Relaxed structures: P63/mmc La(0001) on I4/mmm Mn2Au(103)

7 cells of La(0001) on 4 of Mn2Au(103), with [1-100] along [010]; the film is strained by +1.8% and −0.7% in the plane and −0.6% along its normal. The learned potential PET-MAD placed the film on the substrate, for up to three pairs of terminations. DFT then relaxed up to 6 Å on each side of the interface, with the rest of the substrate held and the rest of the film rigid, and the same atoms of each slab alone.

The strained slab of P63/mmc La(0001) alone (La28), relaxed in r2SCAN+rVV10:
28
Lattice="6.6124 0 0 -3.3062 13.0321 0 0 0 21.6" pbc="T T F"
La 5.481 1.458 6.276
La 2.234 3.337 6.265
La -1.098 5.125 6.264
La 2.167 7.044 6.29
La -1.081 8.919 6.265
La 2.193 10.745 6.262
La -1.092 12.598 6.274
La 1.034 1.464 9.069
La 4.337 3.318 9.119
La 1.042 5.163 9.104
La 4.355 7.052 9.061
La 1.037 8.919 9.128
La -2.292 10.756 9.091
La 1.062 12.62 9.106
La 5.523 1.45 12.312
La 2.217 3.312 12.312
La -1.089 5.174 12.312
La 2.217 7.036 12.312
La -1.089 8.897 12.312
La 2.217 10.759 12.312
La -1.089 12.621 12.312
La 1.116 1.444 15.066
La 4.422 3.305 15.066
La 1.116 5.167 15.066
La 4.422 7.029 15.066
La 1.116 8.891 15.066
La -2.19 10.752 15.066
La 1.116 12.614 15.066
